Relaxed structures from a DFT study of Sn on Se's site in free-standing monolayer 2H-MoSe2

They can include metastable forms and reference structures, such as a clean host or a free molecule. Learned potentials proposed many of the starting structures, and made any amorphous part.

A slab (Mo36Se71Sn), relaxed in HSE06:
108
Lattice="19.6876 0 0 -9.8438 17.05 0 0 0 19" pbc="T T F"
Se -0.02 1.906 7.506
Se 3.303 1.899 7.536
Se -8.197 16.083 7.537
Se 6.571 1.897 7.59
Se 9.841 1.896 7.6
Se 13.112 1.897 7.593
Se 16.376 1.899 7.559
Se 1.626 4.692 7.597
Se 4.911 4.736 7.612
Se 8.192 4.742 7.611
Se 11.468 4.743 7.603
Se 14.743 4.749 7.583
Se -1.66 4.759 7.56
Se -3.29 7.587 7.593
Se 0.003 7.569 7.603
Se 3.279 7.554 7.626
Se 6.554 7.578 7.628
Se 9.83 7.586 7.618
Se 13.111 7.589 7.603
Se -4.925 10.421 7.6
Se -1.633 10.415 7.601
Se 1.652 10.408 7.618
Se 4.929 10.415 7.632
Se 8.198 10.427 7.628
Se 11.474 10.426 7.611
Se -6.561 13.253 7.59
Se -3.267 13.25 7.589
Se 0.016 13.252 7.604
Se 3.297 13.256 7.618
Se 6.582 13.276 7.626
Se 9.839 13.272 7.613
Se -4.896 16.088 7.568
Se -1.624 16.096 7.589
Se 1.649 16.098 7.601
Se 4.931 16.104 7.602
Se 8.234 16.138 7.597
Mo 3.284 -0.001 9.196
Mo 13.13 0.005 9.247
Mo 16.409 0.043 9.234
Mo 0.125 0.085 9.172
Mo 1.631 2.691 9.171
Mo 4.911 2.823 9.239
Mo 11.478 2.845 9.249
Mo 18.033 2.848 9.18
Mo 14.756 2.855 9.228
Mo -0.035 5.659 9.235
Mo 13.112 5.691 9.247
Mo 16.39 5.684 9.229
Mo -1.643 8.518 9.248
Mo 14.76 8.529 9.25
Mo -3.277 11.363 9.247
Mo -8.192 14.227 9.239
Mo -4.913 14.202 9.231
Mo -1.633 14.204 9.243
Mo -3.271 17.046 9.231
Mo 0.005 17.048 9.247
Mo 8.199 2.84 9.252
Mo 3.261 5.644 9.261
Mo 6.552 5.675 9.269
Mo 9.833 5.686 9.261
Mo 1.636 8.508 9.266
Mo 4.914 8.514 9.28
Mo 8.196 8.529 9.276
Mo 11.477 8.533 9.262
Mo -6.563 11.371 9.252
Mo 0.005 11.36 9.257
Mo 3.286 11.364 9.273
Mo 6.568 11.38 9.28
Mo 9.846 11.38 9.269
Mo 1.649 14.208 9.257
Mo 4.934 14.221 9.265
Mo 8.228 14.246 9.262
Se 3.255 1.839 10.882
Se 6.555 1.881 10.89
Se 9.843 1.891 10.899
Se 13.13 1.903 10.892
Se 16.42 1.921 10.881
Se 1.575 4.611 10.855
Se -1.657 4.709 10.881
Se 4.906 4.707 10.907
Se 8.197 4.727 10.912
Se 11.48 4.737 10.903
Se 14.757 4.741 10.885
Se -0.011 7.55 10.897
Se 3.262 7.542 10.918
Se -3.286 7.569 10.893
Se 6.556 7.569 10.925
Se 9.842 7.579 10.916
Se 13.122 7.581 10.903
Se -4.92 10.422 10.9
Se -1.641 10.411 10.901
Se 1.638 10.409 10.914
Se 4.923 10.419 10.926
Se 8.208 10.43 10.925
Se 11.489 10.429 10.912
Se -6.554 13.275 10.891
Se -3.278 13.261 10.89
Se 0.002 13.26 10.901
Se 3.289 13.269 10.914
Se 6.584 13.296 10.917
Se 9.861 13.29 10.907
Se -4.922 16.103 10.864
Se -1.639 16.1 10.89
Se 1.647 16.108 10.9
Se 4.94 16.127 10.897
Se -8.168 16.154 10.882
Se 8.279 16.223 10.855
Sn -0.102 1.954 11.494

A slab (Mo36Se71Sn), relaxed in HSE06:
108
Lattice="19.6876 0 0 -9.8438 17.05 0 0 0 19" pbc="T T F"
Se 0.001 1.896 7.52
Se 3.298 1.896 7.546
Se -8.197 16.087 7.547
Se 6.569 1.896 7.594
Se 9.846 1.896 7.605
Se 13.124 1.898 7.599
Se 16.396 1.897 7.563
Se -1.649 4.744 7.564
Se 1.642 4.738 7.556
Se 4.923 4.737 7.597
Se 8.204 4.737 7.606
Se 11.483 4.738 7.607
Se 14.761 4.739 7.598
Se -3.286 7.577 7.6
Se 0 7.579 7.593
Se 3.284 7.575 7.599
Se 6.563 7.578 7.608
Se 9.843 7.579 7.611
Se 13.123 7.579 7.607
Se -4.923 10.417 7.606
Se -1.641 10.419 7.6
Se 1.643 10.418 7.602
Se 4.925 10.418 7.608
Se 8.203 10.419 7.608
Se 11.484 10.418 7.607
Se -6.561 13.255 7.595
Se -3.278 13.257 7.598
Se 0.003 13.259 7.602
Se 3.283 13.259 7.601
Se 6.567 13.261 7.6
Se 9.844 13.26 7.598
Se -4.916 16.099 7.59
Se -1.636 16.101 7.598
Se 1.641 16.102 7.6
Se 4.92 16.101 7.591
Se 8.204 16.102 7.558
Mo 0.024 0.029 9.164
Mo 3.264 0.009 9.217
Mo 6.563 0.001 9.242
Mo 13.128 0.001 9.246
Mo 16.415 0.016 9.222
Mo -1.614 2.827 9.18
Mo 1.63 2.809 9.163
Mo 4.912 2.835 9.234
Mo 14.775 2.843 9.24
Mo -0.01 5.665 9.224
Mo 3.271 5.671 9.237
Mo 16.41 5.674 9.241
Mo -1.641 8.522 9.247
Mo 1.641 8.519 9.247
Mo -8.202 14.22 9.236
Mo -4.923 14.207 9.243
Mo -1.64 14.208 9.249
Mo 4.927 14.211 9.247
Mo 8.21 14.223 9.238
Mo 9.845 -0.001 9.251
Mo 8.201 2.841 9.253
Mo 11.487 2.842 9.255
Mo 6.56 5.681 9.254
Mo 9.843 5.683 9.259
Mo 13.125 5.683 9.256
Mo -4.921 8.523 9.256
Mo 4.92 8.521 9.256
Mo 8.202 8.526 9.26
Mo 11.484 8.526 9.259
Mo -6.563 11.369 9.254
Mo -3.28 11.366 9.252
Mo 0.001 11.364 9.251
Mo 3.282 11.366 9.254
Mo 6.565 11.371 9.257
Mo 9.845 11.37 9.255
Mo 1.643 14.209 9.251
Se 3.236 1.885 10.872
Se 6.549 1.892 10.894
Se 9.844 1.893 10.903
Se 13.139 1.894 10.897
Se 16.451 1.891 10.877
Se -1.616 4.698 10.878
Se 1.608 4.679 10.866
Se 4.909 4.725 10.891
Se 8.199 4.733 10.906
Se 11.486 4.734 10.907
Se 14.773 4.732 10.896
Se -3.275 7.566 10.898
Se 0 7.558 10.885
Se 3.272 7.56 10.897
Se 6.559 7.574 10.907
Se 9.843 7.578 10.909
Se 13.127 7.577 10.908
Se -4.921 10.42 10.903
Se -1.639 10.414 10.9
Se 1.641 10.413 10.901
Se 4.922 10.419 10.905
Se 8.204 10.425 10.908
Se 11.485 10.424 10.907
Se -6.567 13.274 10.895
Se -3.284 13.264 10.898
Se 0.001 13.261 10.9
Se 3.287 13.264 10.9
Se 6.573 13.278 10.897
Se 9.847 13.277 10.892
Se -8.218 16.147 10.873
Se -4.937 16.111 10.878
Se -1.644 16.103 10.898
Se 1.646 16.104 10.899
Se 4.938 16.112 10.885
Se 8.236 16.162 10.864
Sn -0.067 1.931 11.48

A slab (Mo36Se71Sn, charge -1, net moment 1 μB), relaxed in r2SCAN+rVV10:
108
Lattice="19.822 0 0 -9.911 17.1663 0 0 0 19" pbc="T T F"
Se 0.01 1.912 7.578
Se 3.326 1.903 7.588
Se 6.618 1.905 7.614
Se 9.913 1.905 7.621
Se 13.208 1.903 7.612
Se 16.498 1.895 7.575
Se -1.639 4.758 7.601
Se 1.66 4.789 7.587
Se 4.966 4.774 7.608
Se 8.268 4.77 7.623
Se 11.57 4.769 7.627
Se 14.875 4.766 7.622
Se -3.299 7.622 7.629
Se 0 7.629 7.619
Se 3.308 7.639 7.614
Se 6.614 7.636 7.623
Se 9.919 7.633 7.632
Se 13.222 7.63 7.635
Se -4.956 10.49 7.638
Se -1.656 10.488 7.63
Se 1.647 10.491 7.621
Se 4.955 10.492 7.621
Se 8.264 10.495 7.627
Se 11.568 10.495 7.635
Se -3.308 13.349 7.63
Se -0.008 13.346 7.624
Se 3.293 13.344 7.615
Se 6.601 13.346 7.613
Se -6.611 13.358 7.63
Se 9.914 13.359 7.622
Se -8.261 16.228 7.603
Se -4.955 16.212 7.62
Se -1.654 16.207 7.621
Se 1.641 16.205 7.615
Se 4.935 16.2 7.6
Se 8.239 16.2 7.575
Mo 19.767 0.028 9.215
Mo 18.169 2.799 9.214
Mo 1.668 2.871 9.22
Mo 6.594 17.158 9.246
Mo 3.308 0.022 9.265
Mo 6.609 -0.001 9.275
Mo 14.871 2.847 9.261
Mo 4.963 2.863 9.258
Mo 8.263 2.86 9.277
Mo 11.565 2.857 9.278
Mo -3.288 5.705 9.272
Mo 0.022 5.714 9.264
Mo 3.309 5.727 9.258
Mo 6.614 5.725 9.274
Mo 9.918 5.722 9.284
Mo 13.223 5.717 9.284
Mo -4.948 8.579 9.292
Mo -1.647 8.579 9.283
Mo 1.653 8.584 9.274
Mo 4.957 8.586 9.277
Mo 8.263 8.588 9.284
Mo 11.569 8.586 9.291
Mo -3.303 11.444 9.29
Mo -0.002 11.442 9.283
Mo 3.3 11.443 9.277
Mo 6.605 11.447 9.278
Mo -6.607 11.452 9.292
Mo 9.911 11.453 9.284
Mo -8.266 14.326 9.273
Mo -4.957 14.31 9.284
Mo -1.654 14.303 9.283
Mo 1.646 14.301 9.276
Mo 4.946 14.3 9.266
Mo 8.25 14.314 9.262
Mo -0.002 17.162 9.277
Mo 3.295 17.159 9.266
Se 3.282 1.923 10.916
Se 6.601 1.909 10.928
Se 9.913 1.904 10.934
Se 13.225 1.898 10.925
Se 16.547 1.879 10.914
Se -1.613 4.699 10.904
Se 1.654 4.742 10.916
Se 14.885 4.749 10.927
Se 4.954 4.767 10.918
Se 8.26 4.767 10.934
Se 11.57 4.762 10.938
Se -3.289 7.607 10.939
Se 0.007 7.614 10.929
Se 3.303 7.622 10.928
Se 6.607 7.63 10.934
Se 9.913 7.63 10.942
Se 13.222 7.623 10.945
Se -4.954 10.491 10.947
Se -1.649 10.485 10.942
Se 1.652 10.486 10.936
Se 4.954 10.492 10.934
Se 8.258 10.499 10.938
Se 11.562 10.499 10.945
Se -6.619 13.375 10.939
Se -3.307 13.355 10.943
Se -0.001 13.35 10.938
Se 3.301 13.351 10.931
Se 6.605 13.363 10.926
Se 9.904 13.376 10.928
Se -4.964 16.225 10.929
Se -1.655 16.214 10.936
Se 1.651 16.209 10.931
Se 4.952 16.21 10.915
Se -8.3 16.281 10.905
Se 8.25 16.25 10.914
Sn 0.038 1.928 11.425

A slab (Mo36Se71Sn, charge -1, net moment 1 μB), relaxed in r2SCAN+rVV10:
108
Lattice="19.822 0 0 -9.911 17.1663 0 0 0 19" pbc="T T F"
Se 3.324 1.892 7.736
Se 6.614 1.902 7.737
Se 9.911 1.904 7.737
Se 13.208 1.902 7.735
Se 16.499 1.893 7.734
Se -1.65 4.792 7.734
Se 1.648 4.792 7.736
Se 4.953 4.766 7.742
Se 8.258 4.766 7.737
Se 11.563 4.766 7.736
Se 14.869 4.767 7.74
Se -3.303 7.637 7.735
Se 0 7.633 7.742
Se 3.303 7.637 7.736
Se 6.605 7.629 7.737
Se 9.911 7.629 7.736
Se 13.216 7.63 7.736
Se -4.953 10.492 7.737
Se -1.65 10.494 7.737
Se 1.651 10.494 7.736
Se 4.953 10.491 7.737
Se 8.258 10.491 7.736
Se 11.564 10.492 7.737
Se -6.6 13.348 7.737
Se 6.6 13.347 7.736
Se -3.3 13.351 7.738
Se 0 13.351 7.737
Se 3.301 13.35 7.736
Se 9.912 13.355 7.741
Se -8.236 16.203 7.737
Se -4.951 16.21 7.744
Se -1.65 16.209 7.738
Se 1.649 16.209 7.736
Se 4.952 16.21 7.742
Se 8.236 16.202 7.735
Se 0 1.907 7.84
Mo 1.72 2.899 9.395
Mo 4.969 2.852 9.394
Mo 8.262 2.858 9.395
Mo 11.56 2.858 9.393
Mo 14.852 2.853 9.391
Mo 18.101 2.901 9.396
Mo -3.305 5.738 9.392
Mo -0.001 5.737 9.407
Mo 3.303 5.737 9.393
Mo 6.609 5.722 9.393
Mo 9.911 5.72 9.392
Mo 13.212 5.723 9.391
Mo -4.955 8.586 9.393
Mo -1.653 8.592 9.395
Mo 1.653 8.593 9.396
Mo 4.955 8.586 9.394
Mo 8.258 8.583 9.392
Mo 11.564 8.583 9.392
Mo -6.603 11.443 9.395
Mo -3.3 11.445 9.395
Mo 0 11.446 9.395
Mo 3.301 11.446 9.394
Mo 6.604 11.442 9.394
Mo 9.911 11.442 9.393
Mo -8.245 14.297 9.394
Mo -4.947 14.298 9.398
Mo -1.649 14.303 9.395
Mo 1.65 14.303 9.394
Mo 4.948 14.299 9.395
Mo 8.246 14.297 9.393
Mo 9.911 17.087 9.396
Mo -6.594 17.158 9.409
Mo -3.294 17.162 9.397
Mo 0 17.162 9.395
Mo 3.295 17.162 9.395
Mo 6.595 17.159 9.407
Se 4.956 4.769 11.045
Se 8.26 4.768 11.049
Se 11.563 4.767 11.048
Se 14.865 4.768 11.044
Se 6.607 7.629 11.049
Se 9.911 7.629 11.047
Se 13.215 7.629 11.048
Se 8.259 10.49 11.049
Se 11.563 10.49 11.049
Se 9.911 13.35 11.046
Se 3.322 1.902 11.07
Se 6.615 1.903 11.055
Se 9.912 1.905 11.051
Se 13.207 1.903 11.052
Se 16.498 1.904 11.067
Se -1.659 4.788 11.068
Se 1.656 4.786 11.067
Se -3.304 7.637 11.053
Se 0 7.645 11.055
Se 3.304 7.637 11.053
Se -4.953 10.49 11.051
Se -1.651 10.495 11.053
Se 1.652 10.495 11.053
Se 4.954 10.491 11.05
Se -6.6 13.346 11.055
Se -3.298 13.348 11.054
Se 3.299 13.349 11.053
Se 6.601 13.346 11.053
Se 0.001 13.351 11.052
Se -8.246 16.199 11.069
Se -4.942 16.204 11.057
Se -1.647 16.209 11.054
Se 1.648 16.209 11.053
Se 4.943 16.204 11.054
Se 8.246 16.198 11.068
Sn 0.001 1.906 11.266

A slab (Mo36Se71Sn, charge -1, net moment 1 μB), relaxed in HSE06:
108
Lattice="19.6876 0 0 -9.8438 17.05 0 0 0 19" pbc="T T F"
Se 0.009 1.9 7.585
Se 3.306 1.891 7.591
Se 6.573 1.893 7.615
Se 9.846 1.893 7.621
Se 13.118 1.891 7.614
Se 16.384 1.882 7.578
Se -1.629 4.727 7.605
Se 4.933 4.743 7.612
Se 8.213 4.738 7.622
Se 11.492 4.737 7.626
Se 14.774 4.734 7.624
Se 1.65 4.758 7.592
Se -3.277 7.57 7.63
Se 0 7.575 7.623
Se 3.285 7.587 7.616
Se 6.569 7.585 7.623
Se 9.852 7.583 7.63
Se 13.132 7.579 7.634
Se -4.923 10.419 7.637
Se -1.645 10.416 7.63
Se 1.635 10.419 7.622
Se 4.921 10.421 7.622
Se 8.208 10.425 7.626
Se 11.489 10.425 7.634
Se -6.567 13.269 7.63
Se -3.286 13.259 7.63
Se -0.009 13.256 7.624
Se 3.27 13.254 7.616
Se 6.556 13.257 7.614
Se 9.846 13.27 7.624
Se -8.205 16.118 7.605
Se -4.923 16.104 7.623
Se -1.643 16.098 7.621
Se 1.629 16.096 7.615
Se 4.9 16.09 7.601
Se 8.181 16.09 7.578
Mo 19.633 0.024 9.209
Mo 18.039 2.782 9.21
Mo 1.663 2.853 9.22
Mo 6.545 17.04 9.241
Mo 3.286 0.023 9.261
Mo 6.565 0 9.269
Mo 4.932 2.845 9.254
Mo 8.208 2.841 9.27
Mo 11.486 2.838 9.271
Mo 14.768 2.829 9.257
Mo -3.267 5.668 9.268
Mo 0.021 5.674 9.262
Mo 3.289 5.69 9.254
Mo 6.571 5.688 9.267
Mo 9.851 5.684 9.275
Mo 13.133 5.679 9.277
Mo -4.915 8.521 9.284
Mo -1.637 8.52 9.277
Mo 1.642 8.526 9.269
Mo 4.924 8.529 9.27
Mo 8.207 8.53 9.275
Mo 11.49 8.528 9.282
Mo -6.563 11.375 9.284
Mo -3.281 11.366 9.282
Mo -0.003 11.364 9.276
Mo 3.277 11.365 9.27
Mo 6.56 11.37 9.271
Mo 9.844 11.375 9.277
Mo -8.21 14.228 9.268
Mo -4.924 14.213 9.277
Mo -1.644 14.207 9.275
Mo 1.634 14.204 9.269
Mo 4.911 14.203 9.26
Mo 8.193 14.217 9.257
Mo -0.003 17.046 9.27
Mo 3.271 17.043 9.26
Se 3.268 1.911 10.908
Se 6.559 1.897 10.915
Se 9.845 1.892 10.92
Se 13.132 1.886 10.913
Se 16.429 1.865 10.903
Se -1.606 4.67 10.896
Se 1.648 4.715 10.908
Se 4.924 4.737 10.905
Se 8.206 4.736 10.92
Se 11.491 4.731 10.923
Se 14.781 4.718 10.915
Se -3.269 7.558 10.926
Se 0.007 7.564 10.916
Se 3.282 7.573 10.916
Se 6.564 7.58 10.92
Se 9.846 7.579 10.926
Se 13.131 7.573 10.93
Se -4.921 10.42 10.931
Se -1.639 10.414 10.928
Se 1.64 10.416 10.922
Se 4.92 10.422 10.92
Se 8.202 10.428 10.924
Se 11.483 10.428 10.93
Se -6.573 13.282 10.926
Se -3.285 13.265 10.928
Se -0.002 13.26 10.923
Se 3.277 13.26 10.917
Se 6.559 13.272 10.913
Se 9.836 13.284 10.915
Se -4.929 16.115 10.916
Se -1.644 16.104 10.922
Se 1.638 16.1 10.917
Se 4.915 16.099 10.903
Se 8.189 16.138 10.902
Se -8.242 16.167 10.896
Sn 0.041 1.917 11.422

A slab (Mo36Se71Sn, charge -2), relaxed in r2SCAN+rVV10:
108
Lattice="19.822 0 0 -9.911 17.1663 0 0 0 19" pbc="T T F"
Se 3.316 1.89 7.63
Se 6.61 1.901 7.641
Se 9.91 1.904 7.641
Se 13.212 1.9 7.634
Se 16.51 1.89 7.623
Se -1.642 4.787 7.622
Se 1.643 4.784 7.628
Se 4.95 4.764 7.641
Se 8.256 4.764 7.644
Se 11.563 4.765 7.641
Se 14.871 4.765 7.634
Se -3.3 7.635 7.635
Se 0.001 7.639 7.633
Se 3.301 7.634 7.638
Se 6.604 7.629 7.643
Se 9.911 7.629 7.644
Se 13.218 7.63 7.641
Se -4.953 10.493 7.641
Se -1.65 10.496 7.637
Se 1.651 10.495 7.638
Se 4.954 10.491 7.641
Se 8.259 10.493 7.643
Se 11.565 10.494 7.643
Se 3.299 13.35 7.637
Se -6.6 13.353 7.64
Se -3.299 13.351 7.64
Se 0 13.351 7.638
Se 6.602 13.351 7.637
Se 9.913 13.358 7.639
Se -8.239 16.213 7.632
Se -4.947 16.208 7.638
Se -1.65 16.209 7.64
Se 1.648 16.208 7.637
Se 4.948 16.206 7.632
Se 8.241 16.21 7.626
Se 0.002 1.907 7.656
Mo 1.666 2.866 9.267
Mo 4.958 2.853 9.29
Mo 8.26 2.855 9.299
Mo 11.563 2.855 9.295
Mo 14.864 2.852 9.282
Mo 18.158 2.871 9.262
Mo -3.298 5.728 9.283
Mo -0.002 5.742 9.293
Mo 3.298 5.728 9.288
Mo 6.604 5.72 9.296
Mo 9.911 5.719 9.298
Mo 13.218 5.72 9.292
Mo -4.951 8.585 9.295
Mo -1.648 8.592 9.292
Mo 1.649 8.593 9.293
Mo 4.951 8.586 9.298
Mo 8.258 8.584 9.298
Mo 11.565 8.584 9.297
Mo -6.602 11.446 9.298
Mo -3.299 11.446 9.296
Mo 0.001 11.448 9.295
Mo 3.301 11.446 9.296
Mo 6.604 11.446 9.297
Mo 9.912 11.448 9.296
Mo -8.25 14.307 9.289
Mo -4.945 14.303 9.297
Mo -1.648 14.303 9.297
Mo 1.649 14.302 9.295
Mo 4.947 14.302 9.293
Mo 8.252 14.307 9.287
Mo -6.589 17.158 9.298
Mo -3.297 17.159 9.297
Mo 0 17.161 9.297
Mo 3.297 17.158 9.292
Mo 6.592 17.156 9.292
Mo 9.908 17.152 9.267
Se 13.223 1.901 10.947
Se 16.545 1.903 10.942
Se -1.636 4.749 10.944
Se 1.632 4.748 10.945
Se 4.942 4.762 10.944
Se 11.568 4.764 10.95
Se 14.88 4.76 10.938
Se -3.295 7.625 10.947
Se 13.22 7.626 10.95
Se 6.606 13.36 10.95
Se 9.911 13.366 10.944
Se -8.27 16.239 10.947
Se 4.95 16.209 10.949
Se 8.267 16.238 10.947
Se 3.277 1.903 10.951
Se 6.601 1.902 10.953
Se 9.913 1.903 10.953
Se 8.256 4.765 10.953
Se 0 7.637 10.951
Se 3.295 7.626 10.95
Se 6.603 7.628 10.952
Se 9.912 7.629 10.953
Se -4.951 10.491 10.953
Se -1.65 10.492 10.952
Se 1.651 10.493 10.952
Se 4.953 10.492 10.953
Se 8.259 10.495 10.952
Se 11.564 10.495 10.952
Se -3.299 13.35 10.955
Se -6.606 13.36 10.952
Se 0.001 13.351 10.954
Se 3.301 13.351 10.952
Se -4.949 16.209 10.956
Se -1.649 16.209 10.955
Se 1.651 16.209 10.952
Sn -0.003 1.909 11.378

A slab (Mo36Se71Sn, charge -2), relaxed in HSE06:
108
Lattice="19.6876 0 0 -9.8438 17.05 0 0 0 19" pbc="T T F"
Se 3.296 1.878 7.633
Se 6.568 1.888 7.649
Se 16.391 1.877 7.636
Se 4.917 4.734 7.649
Se -1.634 4.758 7.635
Se 1.632 4.758 7.635
Se 3.277 7.586 7.65
Se -6.554 13.26 7.649
Se 9.843 13.266 7.65
Se -8.182 16.099 7.634
Se -4.913 16.098 7.649
Se 8.18 16.099 7.635
Se -0.001 1.895 7.666
Se 9.844 1.89 7.656
Se 13.12 1.888 7.651
Se 8.202 4.733 7.656
Se 11.486 4.733 7.657
Se 14.77 4.734 7.651
Se -3.278 7.586 7.651
Se 0 7.588 7.65
Se 6.559 7.579 7.656
Se 9.844 7.578 7.658
Se 13.129 7.579 7.657
Se -4.918 10.422 7.656
Se -1.639 10.425 7.655
Se 1.638 10.426 7.655
Se 4.918 10.422 7.656
Se 8.2 10.422 7.656
Se 11.487 10.422 7.656
Se -3.275 13.26 7.654
Se 0 13.261 7.656
Se 3.275 13.26 7.655
Se 6.554 13.26 7.65
Se -1.637 16.098 7.654
Se 1.637 16.098 7.655
Se 4.913 16.098 7.65
Mo 4.926 2.833 9.289
Mo 8.204 2.837 9.303
Mo 11.484 2.837 9.304
Mo 14.761 2.833 9.292
Mo 1.661 2.853 9.264
Mo 18.026 2.854 9.265
Mo -3.277 5.692 9.292
Mo -0.001 5.701 9.298
Mo 3.276 5.692 9.29
Mo 6.56 5.682 9.3
Mo 9.843 5.681 9.304
Mo 13.127 5.682 9.301
Mo -4.918 8.529 9.304
Mo -1.639 8.535 9.302
Mo 1.638 8.535 9.302
Mo 4.917 8.528 9.303
Mo 8.201 8.526 9.304
Mo 11.486 8.526 9.304
Mo -6.558 11.369 9.303
Mo -3.277 11.369 9.306
Mo 0 11.371 9.307
Mo 3.277 11.369 9.306
Mo 6.557 11.369 9.304
Mo 9.844 11.37 9.3
Mo -8.194 14.209 9.29
Mo -4.913 14.205 9.301
Mo -1.637 14.207 9.306
Mo 1.637 14.206 9.307
Mo 4.912 14.205 9.302
Mo 8.193 14.209 9.29
Mo -6.548 17.042 9.296
Mo -3.274 17.043 9.301
Mo 0 17.045 9.306
Mo 3.274 17.043 9.302
Mo 6.547 17.041 9.298
Mo 9.843 17.026 9.264
Se 3.259 1.892 10.941
Se 6.555 1.89 10.948
Se 16.429 1.892 10.943
Se -1.627 4.718 10.943
Se 1.627 4.718 10.942
Se 4.908 4.729 10.937
Se 8.198 4.733 10.95
Se 14.779 4.729 10.939
Se 3.274 7.574 10.949
Se 6.558 7.576 10.95
Se -6.562 13.27 10.949
Se 6.562 13.27 10.949
Se 9.844 13.277 10.937
Se -8.212 16.124 10.941
Se -4.919 16.101 10.949
Se 8.212 16.123 10.942
Se 9.843 1.892 10.953
Se 13.132 1.89 10.95
Se 11.488 4.733 10.951
Se -3.274 7.574 10.95
Se 0 7.582 10.95
Se 9.843 7.578 10.951
Se 13.129 7.576 10.951
Se -4.92 10.422 10.953
Se -1.64 10.422 10.956
Se 1.639 10.421 10.956
Se 4.919 10.421 10.953
Se 8.203 10.425 10.95
Se 11.484 10.425 10.95
Se -3.28 13.262 10.955
Se -0.001 13.261 10.958
Se 3.279 13.261 10.956
Se -1.64 16.101 10.955
Se 1.639 16.101 10.956
Se 4.918 16.101 10.95
Sn 0 1.894 11.367

A slab (Mo36Se71Sn, charge +1, net moment 1 μB), relaxed in rev-vdW-DF2:
108
Lattice="19.8217 0 0 -9.9108 17.1661 0 0 0 19" pbc="T T F"
Se 0 1.891 7.424
Se 3.282 1.924 7.53
Se 16.539 1.924 7.531
Se -1.669 4.767 7.501
Se 1.668 4.768 7.501
Se -0.001 7.641 7.544
Se -8.263 16.191 7.501
Se 8.262 16.191 7.502
Se 6.596 1.919 7.578
Se 9.91 1.916 7.587
Se 13.224 1.919 7.578
Se 4.957 4.767 7.569
Se 8.258 4.766 7.584
Se 11.562 4.766 7.584
Se 14.864 4.766 7.569
Se -3.313 7.63 7.558
Se 3.311 7.63 7.558
Se 6.609 7.623 7.575
Se 9.91 7.621 7.581
Se 13.211 7.623 7.575
Se -4.959 10.486 7.568
Se -1.655 10.497 7.559
Se 1.654 10.497 7.56
Se 4.958 10.487 7.569
Se 8.258 10.479 7.569
Se 11.562 10.478 7.569
Se -6.609 13.34 7.557
Se 6.608 13.341 7.557
Se 9.91 13.333 7.551
Se -3.306 13.355 7.565
Se -0.001 13.361 7.569
Se 3.305 13.355 7.565
Se -4.961 16.217 7.56
Se -1.655 16.223 7.575
Se 1.653 16.223 7.575
Se 4.96 16.218 7.561
Mo 0.001 0.027 9.133
Mo -1.542 2.867 9.139
Mo 1.542 2.867 9.137
Mo 3.256 0.007 9.2
Mo 6.592 0.008 9.243
Mo 13.228 0.008 9.243
Mo 16.565 0.008 9.201
Mo 4.919 2.863 9.237
Mo 14.901 2.863 9.238
Mo -3.287 5.711 9.225
Mo -0.001 5.691 9.184
Mo 3.285 5.711 9.224
Mo -1.655 8.58 9.225
Mo 1.654 8.58 9.225
Mo 4.954 8.578 9.243
Mo 14.867 8.577 9.243
Mo -3.307 11.445 9.237
Mo -0.001 11.445 9.234
Mo 3.305 11.445 9.238
Mo 6.61 11.442 9.241
Mo 9.91 11.436 9.238
Mo 13.21 11.442 9.24
Mo -4.968 14.308 9.232
Mo -1.658 14.311 9.241
Mo 1.656 14.311 9.242
Mo 4.967 14.308 9.232
Mo 8.268 14.31 9.215
Mo 11.553 14.309 9.214
Mo 9.91 0.005 9.252
Mo 8.248 2.863 9.259
Mo 11.572 2.863 9.259
Mo 6.601 5.72 9.252
Mo 9.91 5.719 9.259
Mo 13.219 5.72 9.252
Mo 8.257 8.578 9.251
Mo 11.563 8.578 9.25
Se 3.185 1.907 10.862
Se 6.573 1.909 10.918
Se 9.91 1.908 10.929
Se 13.247 1.909 10.919
Se 16.636 1.908 10.861
Se -1.6 4.733 10.875
Se 1.599 4.733 10.875
Se 4.933 4.767 10.911
Se 8.251 4.768 10.932
Se 11.569 4.768 10.932
Se 14.887 4.766 10.911
Se -3.292 7.618 10.904
Se -0.001 7.604 10.877
Se 3.291 7.618 10.904
Se 6.6 7.629 10.924
Se 9.91 7.629 10.928
Se 13.22 7.629 10.924
Se -4.955 10.491 10.913
Se -1.652 10.485 10.904
Se 1.65 10.485 10.904
Se 4.954 10.491 10.913
Se 8.259 10.491 10.918
Se 11.562 10.491 10.918
Se -6.622 13.361 10.903
Se -3.315 13.356 10.909
Se -0.001 13.352 10.91
Se 3.313 13.357 10.91
Se 6.621 13.362 10.903
Se 9.91 13.354 10.896
Se -8.298 16.25 10.872
Se -4.994 16.226 10.891
Se -1.664 16.217 10.917
Se 1.662 16.217 10.917
Se 4.993 16.227 10.892
Se 8.299 16.252 10.872
Sn 0.011 1.863 11.576
